Relaxed surfaces of ZnAlSbTe (R3m)

Miller indices refer to the conventional cell with roughly a = 4.4 Å, c = 21.5 Å. A slab's termination, or an adsorbate's site, needn't be the most stable one. Unless it was free, the lattice is the bulk crystal's, which may come from another functional.

A (11-20) slab with H2O added as an adsorbate (4 Al, 2 H, 1 O, 4 Sb, 4 Te and 4 Zn atoms), relaxed in r2SCAN with the first 8 atoms held:
19
Lattice="7.5271 0 0 -2.512 7.1003 0 0 0 20.8025" pbc="T T F"
Sb 2.533 0.834 5.557
Te 4.899 4.447 5.75
Zn -2.224 6.979 6.439
Al 2.675 3.281 6.473
Al 3.558 0.099 7.901
Zn 6.138 3.63 7.959
Te 6.101 0.951 8.119
Sb 1.079 4.523 8.147
Sb 2.361 0.948 10.141
Te 4.829 4.504 10.199
Zn 7.396 0.099 10.34
Al 2.281 3.63 10.389
Zn -0.998 3.435 11.895
Al 1.224 6.989 12.15
Te 6.154 0.902 12.572
Sb 1.254 4.388 12.731
H 2.603 1.737 13.502
O 2.689 0.766 13.588
H 1.777 0.438 13.658

A (11-20) slab (4 Al, 4 Sb, 4 Te and 4 Zn atoms), relaxed in r2SCAN with the first 8 atoms held:
16
Lattice="7.5271 0 0 -2.512 7.1003 0 0 0 20.8025" pbc="T T F"
Sb 2.533 0.834 5.557
Te 4.899 4.447 5.75
Zn -2.224 6.979 6.439
Al 2.675 3.281 6.473
Al 3.558 0.099 7.901
Zn 6.138 3.63 7.959
Te 6.101 0.951 8.119
Sb 1.079 4.523 8.147
Sb 2.341 0.979 10.149
Te 4.849 4.506 10.181
Zn 7.403 0.082 10.336
Al 2.306 3.655 10.398
Al 1.43 6.845 11.823
Zn -0.968 3.442 11.875
Te 6.167 0.904 12.547
Sb 1.281 4.398 12.741
